Relaxed crystal structures

K2CoPt3Te6 (P-3m1), relaxed in r2SCAN+rVV10:
{"group": "P-3m1", "cell": {"a": 7.868, "c": 6.27}, "sites": [["K", "2d", "1/3", "2/3", 0.3704], ["Co", "1a", 0, 0, 0], ["Pt", "3e", 0.5, 0, 0], ["Te", "6i", 0.1632, 0.8368, 0.7971]]}

Y4PtTe3 (Pm-3m), relaxed in r2SCAN+rVV10:
{"group": "Pm-3m", "cell": {"a": 6.057}, "sites": [["Pt", "1a", 0, 0, 0], ["Te", "3c", 0, 0.5, 0.5], ["Y", "1b", 0.5, 0.5, 0.5], ["Y", "3d", 0.5, 0, 0]]}

Li2PtTe (Cmcm), relaxed in r2SCAN+rVV10:
{"group": "Cmcm", "cell": {"a": 8.101, "b": 6.588, "c": 5.671}, "sites": [["Pt", "4a", 0, 0, 0], ["Te", "4c", 0, 0.3249, 0.25], ["Li", "8g", 0.1753, 0.7089, 0.25]]}

Y5PtTe4 (C2/m), relaxed in r2SCAN+rVV10:
{"group": "C2/m", "cell": {"a": 14.609, "b": 4.203, "c": 10.77, "beta": 120.4}, "sites": [["Pt", "2a", 0, 0, 0], ["Y", "2c", 0, 0, 0.5], ["Y", "4i", 0.5816, 0, 0.9132], ["Y", "4i", 0.185, 0, 0.27], ["Te", "4i", 0.8084, 0, 0.1955], ["Te", "4i", 0.6103, 0, 0.4154]]}

Lu5PtTe4 (C2/m), relaxed in r2SCAN+rVV10:
{"group": "C2/m", "cell": {"a": 14.375, "b": 4.114, "c": 10.631, "beta": 120.37}, "sites": [["Pt", "2a", 0, 0, 0], ["Lu", "2c", 0, 0, 0.5], ["Lu", "4i", 0.5793, 0, 0.9159], ["Lu", "4i", 0.1819, 0, 0.2641], ["Te", "4i", 0.8113, 0, 0.1974], ["Te", "4i", 0.6122, 0, 0.42]]}

Lu5PtTe4 (R-3m), relaxed in r2SCAN+rVV10:
{"group": "R-3m", "cell": {"a": 4.123, "c": 54.095}, "sites": [["Pt", "3a", 0, 0, 0], ["Lu", "3b", 0, 0, 0.5], ["Lu", "6c", 0, 0, 0.0998], ["Lu", "6c", 0, 0, 0.3073], ["Te", "6c", 0, 0, 0.2], ["Te", "6c", 0, 0, 0.3996]]}

Lu4PtTe4 (P-43m), relaxed in r2SCAN+rVV10:
{"group": "P-43m", "cell": {"a": 6.24}, "sites": [["Pt", "1a", 0, 0, 0], ["Lu", "4e", 0.2503, 0.2503, 0.2503], ["Te", "4e", 0.7314, 0.7314, 0.7314]]}

Y4PtTe3 (Pm-3m), relaxed in PBEsol:
{"group": "Pm-3m", "cell": {"a": 5.999}, "sites": [["Pt", "1a", 0, 0, 0], ["Te", "3c", 0, 0.5, 0.5], ["Y", "1b", 0.5, 0.5, 0.5], ["Y", "3d", 0.5, 0, 0]]}

Lu5PtTe4 (I4/m), relaxed in r2SCAN+rVV10:
{"group": "I4/m", "cell": {"a": 9.542, "c": 5.949}, "sites": [["Pt", "2a", 0, 0, 0], ["Lu", "2b", 0, 0, 0.5], ["Lu", "8h", 0.2613, 0.0931, 0], ["Te", "8h", 0.1893, 0.4111, 0]]}

PtTe (P63/mmc), relaxed in r2SCAN+rVV10:
{"group": "P6_3/mmc", "cell": {"a": 4.225, "c": 5.594}, "sites": [["Pt", "2a", 0, 0, 0], ["Te", "2c", "1/3", "2/3", 0.25]]}
